Relaxed surfaces of Sn2SeS (Pmc21)

Miller indices refer to the conventional cell with roughly a = 4.1 Å, b = 4.4 Å, c = 11.3 Å. A slab's termination, or an adsorbate's site, needn't be the most stable one. Unless it was free, the lattice is the bulk crystal's, which may come from another functional.

A (110) slab (8 S, 8 Se and 16 Sn atoms), relaxed in r2SCAN+rVV10:
32
Lattice="6.0718 0 0 0 11.3387 0 0 0 24.7534" pbc="T T F"
Se 3.046 2.966 7.166
Sn 0.293 2.711 7.35
S 6.068 5.282 7.354
Sn 3.45 5.657 7.351
Se 4.734 8.617 8.562
Sn 1.44 8.523 8.8
S 1.698 11.059 8.788
Sn 4.353 11.26 8.889
Sn 3.27 2.8 9.934
Sn 0.377 5.594 9.947
S 3.061 5.37 9.979
Se 0.046 2.909 10.137
Sn 4.527 8.319 11.368
Sn 1.331 11.321 11.43
S 4.736 10.919 11.476
Se 1.68 8.608 11.572
Se 3.132 2.938 13.181
S 0.076 5.25 13.277
Sn 3.481 5.652 13.323
Sn 0.285 2.65 13.386
Se 4.765 8.579 14.617
Sn 1.542 8.469 14.819
S 1.751 11.04 14.775
Sn 4.435 11.263 14.806
Sn 0.459 5.591 15.864
Sn 3.371 2.853 15.953
S 3.114 5.39 15.965
Se 0.078 2.947 16.192
Sn 4.519 8.38 17.403
S 4.815 10.952 17.399
Sn 1.362 11.326 17.402
Se 1.766 8.636 17.587
